Relaxed crystal structures

La3CuO6 (P2/m), no spin, relaxed in r2SCAN:
{"group": "P2/m", "cell": {"a": 3.983, "b": 5.605, "c": 6.849, "beta": 103.64}, "sites": [["La", "1a", 0, 0, 0], ["La", "2n", 0.3857, 0.5, 0.7191], ["Cu", "1c", 0, 0, 0.5], ["O", "2j", 0.5, 0.2546, 0], ["O", "4o", 0.1296, 0.237, 0.3439]]}

La2BeNiO6 (Fm-3m), relaxed in r2SCAN:
{"group": "Fm-3m", "cell": {"a": 7.466}, "sites": [["La", "8c", 0.25, 0.25, 0.25], ["Ni", "4a", 0, 0, 0], ["Be", "4b", 0.5, 0.5, 0.5], ["O", "24e", 0.2505, 0, 0]]}

LaNiCm2O6 (P-1), relaxed in r2SCAN:
{"group": "P-1", "cell": {"a": 3.883, "b": 5.528, "c": 6.744, "alpha": 91.7, "beta": 104.3, "gamma": 90.3}, "sites": [["Ni", "1a", 0, 0, 0], ["La", "1b", 0, 0, 0.5], ["Cm", "2i", 0.3821, 0.4907, 0.2192], ["O", "2i", 0.8688, 0.2286, 0.1623], ["O", "2i", 0.8643, 0.7429, 0.1476], ["O", "2i", 0.5005, 0.2598, 0.4989]]}

La2AgNiO5 (P4/mbm), relaxed in r2SCAN:
{"group": "P4/mbm", "cell": {"a": 6.906, "c": 5.495}, "sites": [["Ag", "2a", 0, 0, 0], ["La", "4h", 0.1794, 0.6794, 0.5], ["Ni", "2d", 0, 0.5, 0], ["O", "2b", 0, 0, 0.5], ["O", "8k", 0.3727, 0.8727, 0.2359]]}

CaLaNiO4 (I4mm), relaxed in r2SCAN:
{"group": "I4mm", "cell": {"a": 3.779, "c": 12.053}, "sites": [["La", "2a", 0, 0, 0.362], ["Ca", "2a", 0, 0, 0.6408], ["Ni", "2a", 0, 0, 0.0093], ["O", "4b", 0, 0.5, 1.0043], ["O", "2a", 0, 0, 0.1707], ["O", "2a", 0, 0, 0.836]]}
